Relaxed crystal structures

BaPbSi2O6 (Cmcm), relaxed in r2SCAN+rVV10:
{"group": "Cmcm", "cell": {"a": 5.497, "b": 15.357, "c": 7.299}, "sites": [["Ba", "4c", 0, 0.282, 0.25], ["Pb", "4c", 0, 0.5733, 0.25], ["Si", "8f", 0, 0.105, 0.5293], ["O", "4a", 0, 0, 0], ["O", "4c", 0, 0.8746, 0.25], ["O", "16h", 0.2437, 0.1482, 0.0515]]}

BaPbSi2O6 (P21), relaxed in r2SCAN+rVV10:
{"group": "P2_1", "cell": {"a": 4.614, "b": 5.592, "c": 11.947, "beta": 87.8}, "sites": [["Ba", "2a", 0.2585, 0.22, 0.0982], ["Pb", "2a", 0.831, 0.277, 0.3943], ["Si", "2a", 0.7112, 0.2795, 0.6705], ["Si", "2a", 0.2003, 0.2186, 0.8244], ["O", "2a", 0.856, 0.1935, 0.7875], ["O", "2a", 0.364, 0.2364, 0.6976], ["O", "2a", 0.8216, 0.1067, 0.5679], ["O", "2a", 0.763, 0.5608, 0.6484], ["O", "2a", 0.2449, 0.4562, 0.8952], ["O", "2a", 0.2655, 0.981, 0.8923]]}

Ba5SiO4Br6 (C2/c), relaxed in r2SCAN+rVV10:
{"group": "C2/c", "cell": {"a": 9.69, "b": 15.154, "c": 12.073, "beta": 105.18}, "sites": [["Ba", "4e", 0, 0.7095, 0.25], ["Ba", "8f", 0.0501, 0.122, 0.4839], ["Ba", "8f", 0.1598, 0.4242, 0.1349], ["Si", "4e", 0, 0.9251, 0.25], ["O", "8f", 0.0773, 0.0195, 0.8658], ["O", "8f", 0.1185, 0.1402, 0.7158], ["Br", "4c", 0.25, 0.25, 0], ["Br", "4e", 0, 0.2564, 0.25], ["Br", "8f", 0.134, 0.3496, 0.5507], ["Br", "8f", 0.1879, 0.4678, 0.8675]]}
